Relaxed structures from a DFT study of gaseous ReOCl2; name: dichlorooxorhenium

They can include metastable forms and fragments. An ion may have rearranged or come apart. Learned potentials proposed many of the starting structures.

The neutral form of ReOCl2 (2 Cl, 1 O and 1 Re atoms, doublet), relaxed in ωB97X-D3(BJ):
4
pbc="F F F"
Re 0.053 -0.075 -0.089
O 0.728 -1.043 -1.232
Cl 0.193 2.122 -0.317
Cl -0.974 -1.004 1.638

The cation of ReOCl2 (2 Cl, 1 O and 1 Re atoms, charge +1, triplet), relaxed in ωB97X-D3(BJ):
4
pbc="F F F"
Re 0.055 -0.078 -0.094
O 0.731 -1.026 -1.244
Cl 0.172 2.084 -0.263
Cl -0.958 -0.98 1.601

The anion of ReOCl2 (2 Cl, 1 O and 1 Re atoms, charge -1, singlet), relaxed in ωB97X-D3(BJ):
4
pbc="F F F"
Re 0.07 -0.098 -0.116
O 0.76 -1.068 -1.276
Cl 0.171 2.19 -0.3
Cl -1.001 -1.024 1.692
